Relaxed structures from a DFT study of GaMe3 adsorbed on bare hexagonal La2O3(0001)

They can include metastable forms and reference structures, such as a clean host or a free molecule. Learned potentials proposed many of the starting structures, and made any amorphous part.

A slab (C3GaH9La36O54), relaxed in r2SCAN+rVV10 with the first 45 atoms held:
103
Lattice="11.7859 0 0 -5.893 10.2069 0 0 0 31" pbc="T T F"
O 1.963 1.134 5
O 5.891 1.134 5
O 9.82 1.134 5
O -0.001 4.536 5
O 3.927 4.536 5
O 7.856 4.536 5
O -1.966 7.938 5
O 1.963 7.938 5
O 5.891 7.938 5
La -0.001 2.267 5.603
La 3.928 2.267 5.603
La 7.856 2.267 5.603
La -1.965 5.67 5.603
La 1.963 5.67 5.603
La 5.892 5.67 5.603
La -3.93 9.072 5.603
La -0.001 9.072 5.603
La 3.928 9.072 5.603
O 3.926 0 7.106
O 7.855 0 7.106
O 11.784 0 7.106
O 1.962 3.402 7.106
O 5.891 3.402 7.106
O 9.819 3.402 7.106
O -0.002 6.805 7.106
O 3.926 6.805 7.106
O 7.855 6.805 7.106
La 1.96 1.131 8.585
La 5.888 1.131 8.585
La 9.817 1.131 8.585
La -0.005 4.533 8.585
La 3.924 4.533 8.585
La 7.853 4.533 8.585
La -1.969 7.936 8.585
La 1.96 7.936 8.585
La 5.888 7.936 8.585
O -0.004 2.265 9.241
O 3.924 2.265 9.241
O 7.853 2.265 9.241
O -1.968 5.668 9.241
O 1.96 5.668 9.241
O 5.889 5.668 9.241
O -3.933 9.07 9.241
O -0.004 9.07 9.241
O 3.924 9.07 9.241
O 1.962 1.131 11.021
O 5.889 1.128 11.039
O 9.815 1.13 11.021
O -0.004 4.537 11.022
O 3.917 4.529 11.021
O 7.861 4.529 11.021
O -1.966 7.939 11.039
O 1.956 7.937 11.039
O 5.889 7.946 11.021
La -0.004 2.266 11.701
La 3.917 2.269 11.682
La 7.861 2.269 11.682
La -1.968 5.66 11.682
La 1.959 5.66 11.682
La 5.889 5.669 11.675
La -3.941 9.077 11.681
La -0.004 9.07 11.675
La 3.931 9.075 11.682
O 5.889 3.43 13.143
O 3.952 6.786 13.142
O 7.825 6.787 13.142
O -0.006 0.017 13.165
O 3.908 0.012 13.175
O 7.871 0.006 13.174
O -1.951 3.39 13.167
O 1.944 3.388 13.166
O -0.008 6.782 13.173
La 5.888 1.129 14.641
La 3.938 4.543 14.645
La 7.839 4.542 14.645
La -1.966 7.937 14.64
La 1.957 7.94 14.641
La 5.888 7.921 14.645
La 2.016 1.102 14.696
La 9.763 1.1 14.696
La -0.005 4.599 14.696
O 3.951 2.275 15.231
O 7.827 2.275 15.228
O -1.99 5.688 15.23
O 1.98 5.688 15.225
O -3.927 9.044 15.226
O 3.919 9.042 15.231
O -0.004 9.07 15.239
O -0.005 2.267 15.303
O 5.888 5.668 15.273
Ga -0.004 2.267 17.273
H 1.709 0.239 17.44
H 10.055 0.25 17.433
H 2.605 1.78 17.433
H 9.17 1.797 17.435
H -0.886 4.771 17.431
H 0.896 4.762 17.438
C 1.677 1.29 17.753
C 10.095 1.299 17.752
C 0.001 4.212 17.753
H 1.718 1.27 18.846
H 10.055 1.276 18.845
H -0.002 4.259 18.846

A slab (C3GaH9La36O54), relaxed in r2SCAN+rVV10 with the first 45 atoms held:
103
Lattice="11.7859 0 0 -5.893 10.2069 0 0 0 31" pbc="T T F"
O 1.963 1.134 5
O 5.891 1.134 5
O 9.82 1.134 5
O -0.001 4.536 5
O 3.927 4.536 5
O 7.856 4.536 5
O -1.966 7.938 5
O 1.963 7.938 5
O 5.891 7.938 5
La -0.001 2.267 5.603
La 3.928 2.267 5.603
La 7.856 2.267 5.603
La -1.965 5.67 5.603
La 1.963 5.67 5.603
La 5.892 5.67 5.603
La -3.93 9.072 5.603
La -0.001 9.072 5.603
La 3.928 9.072 5.603
O 3.926 0 7.106
O 7.855 0 7.106
O 11.784 0 7.106
O 1.962 3.402 7.106
O 5.891 3.402 7.106
O 9.819 3.402 7.106
O -0.002 6.805 7.106
O 3.926 6.805 7.106
O 7.855 6.805 7.106
La 1.96 1.131 8.585
La 5.888 1.131 8.585
La 9.817 1.131 8.585
La -0.005 4.533 8.585
La 3.924 4.533 8.585
La 7.853 4.533 8.585
La -1.969 7.936 8.585
La 1.96 7.936 8.585
La 5.888 7.936 8.585
O -0.004 2.265 9.241
O 3.924 2.265 9.241
O 7.853 2.265 9.241
O -1.968 5.668 9.241
O 1.96 5.668 9.241
O 5.889 5.668 9.241
O -3.933 9.07 9.241
O -0.004 9.07 9.241
O 3.924 9.07 9.241
O 1.963 1.13 11.021
O 5.888 1.127 11.039
O 9.815 1.129 11.021
O -0.005 4.537 11.021
O 3.916 4.528 11.021
O 7.862 4.529 11.021
O -1.965 7.938 11.039
O 1.957 7.938 11.039
O 5.888 7.946 11.021
La -0.004 2.265 11.701
La 3.916 2.268 11.682
La 7.861 2.268 11.682
La -1.967 5.659 11.682
La 1.959 5.659 11.682
La 5.889 5.668 11.674
La -3.94 9.075 11.682
La -0.004 9.07 11.675
La 3.931 9.075 11.682
O 5.891 3.431 13.142
O 3.95 6.784 13.143
O 7.824 6.788 13.143
O -0.003 0.021 13.166
O 3.905 0.006 13.174
O 7.87 0.009 13.173
O -1.949 3.386 13.165
O 1.939 3.389 13.166
O -0.003 6.78 13.173
La 5.889 1.128 14.64
La 3.938 4.543 14.645
La 7.838 4.541 14.645
La -1.967 7.938 14.64
La 1.957 7.936 14.64
La 5.889 7.919 14.645
La 2.014 1.1 14.697
La 9.762 1.1 14.697
La -0.004 4.597 14.696
O 3.952 2.275 15.225
O 7.826 2.275 15.23
O -1.991 5.687 15.225
O 1.981 5.686 15.23
O -3.928 9.042 15.231
O 3.919 9.041 15.225
O -0.005 9.07 15.237
O -0.004 2.266 15.307
O 5.888 5.668 15.276
Ga -0.006 2.266 17.278
H 10.075 0.233 17.435
H 1.727 0.256 17.442
H 2.608 1.806 17.436
H 9.173 1.77 17.439
H -0.914 4.76 17.434
H 0.869 4.772 17.442
C 1.686 1.306 17.757
C 10.102 1.281 17.755
C -0.02 4.212 17.756
H 1.728 1.286 18.849
H 10.063 1.255 18.848
H -0.024 4.258 18.849

A slab (C3GaH9La36O54), relaxed in r2SCAN+rVV10 with the first 45 atoms held:
103
Lattice="11.7859 0 0 -5.893 10.2069 0 0 0 31" pbc="T T F"
O 1.963 1.134 5
O 5.891 1.134 5
O 9.82 1.134 5
O -0.001 4.536 5
O 3.927 4.536 5
O 7.856 4.536 5
O -1.966 7.938 5
O 1.963 7.938 5
O 5.891 7.938 5
La -0.001 2.267 5.603
La 3.928 2.267 5.603
La 7.856 2.267 5.603
La -1.965 5.67 5.603
La 1.963 5.67 5.603
La 5.892 5.67 5.603
La -3.93 9.072 5.603
La -0.001 9.072 5.603
La 3.928 9.072 5.603
O 3.926 0 7.106
O 7.855 0 7.106
O 11.784 0 7.106
O 1.962 3.402 7.106
O 5.891 3.402 7.106
O 9.819 3.402 7.106
O -0.002 6.805 7.106
O 3.926 6.805 7.106
O 7.855 6.805 7.106
La 1.96 1.131 8.585
La 5.888 1.131 8.585
La 9.817 1.131 8.585
La -0.005 4.533 8.585
La 3.924 4.533 8.585
La 7.853 4.533 8.585
La -1.969 7.936 8.585
La 1.96 7.936 8.585
La 5.888 7.936 8.585
O -0.004 2.265 9.241
O 3.924 2.265 9.241
O 7.853 2.265 9.241
O -1.968 5.668 9.241
O 1.96 5.668 9.241
O 5.889 5.668 9.241
O -3.933 9.07 9.241
O -0.004 9.07 9.241
O 3.924 9.07 9.241
O 1.964 1.129 11.022
O 5.888 1.128 11.038
O 9.815 1.129 11.021
O -0.004 4.537 11.021
O 3.916 4.527 11.022
O 7.863 4.529 11.022
O -1.965 7.938 11.038
O 1.957 7.938 11.039
O 5.888 7.946 11.022
La -0.004 2.265 11.7
La 3.916 2.268 11.682
La 7.86 2.267 11.682
La -1.967 5.659 11.682
La 1.959 5.661 11.682
La 5.889 5.668 11.674
La -3.938 9.075 11.683
La -0.004 9.07 11.677
La 3.932 9.075 11.682
O 5.893 3.431 13.142
O 3.951 6.783 13.142
O 7.824 6.789 13.142
O -0.004 0.024 13.168
O 3.907 0.004 13.172
O 7.868 0.01 13.172
O -1.946 3.386 13.169
O 1.938 3.386 13.168
O -0.001 6.783 13.173
La 5.891 1.128 14.642
La 3.939 4.544 14.645
La 7.838 4.541 14.645
La -1.966 7.939 14.642
La 1.957 7.936 14.641
La 5.89 7.919 14.645
La 2.014 1.102 14.696
La 9.765 1.1 14.695
La -0.005 4.595 14.695
O 3.952 2.276 15.226
O 7.826 2.275 15.228
O -1.99 5.686 15.227
O 1.982 5.687 15.227
O -3.927 9.042 15.227
O 3.92 9.042 15.226
O -0.004 9.07 15.241
O -0.004 2.266 15.312
O 5.889 5.668 15.276
Ga -0.001 2.267 17.282
H 1.712 0.242 17.435
H 10.06 0.247 17.44
H 2.611 1.781 17.441
H 9.176 1.796 17.438
H -0.885 4.77 17.441
H 0.897 4.762 17.436
C 1.683 1.29 17.757
C 10.098 1.296 17.759
C 0.004 4.213 17.758
H 1.724 1.262 18.85
H 10.054 1.272 18.851
H 0.007 4.263 18.851

The free adsorbate (C3GaH9), relaxed in r2SCAN+rVV10:
13
C3GaH9
Ga 0 -0.015 0.015
C 0.001 1.931 0.26
H 0.892 2.4 -0.159
H -0.005 2.151 1.332
H -0.884 2.401 -0.17
C -1.705 -0.971 -0.12
H -2.478 -0.51 0.496
H -1.619 -2.024 0.148
H -2.056 -0.925 -1.156
C 1.704 -0.973 -0.123
H 1.616 -2.028 0.138
H 2.057 -0.921 -1.158
H 2.476 -0.516 0.498
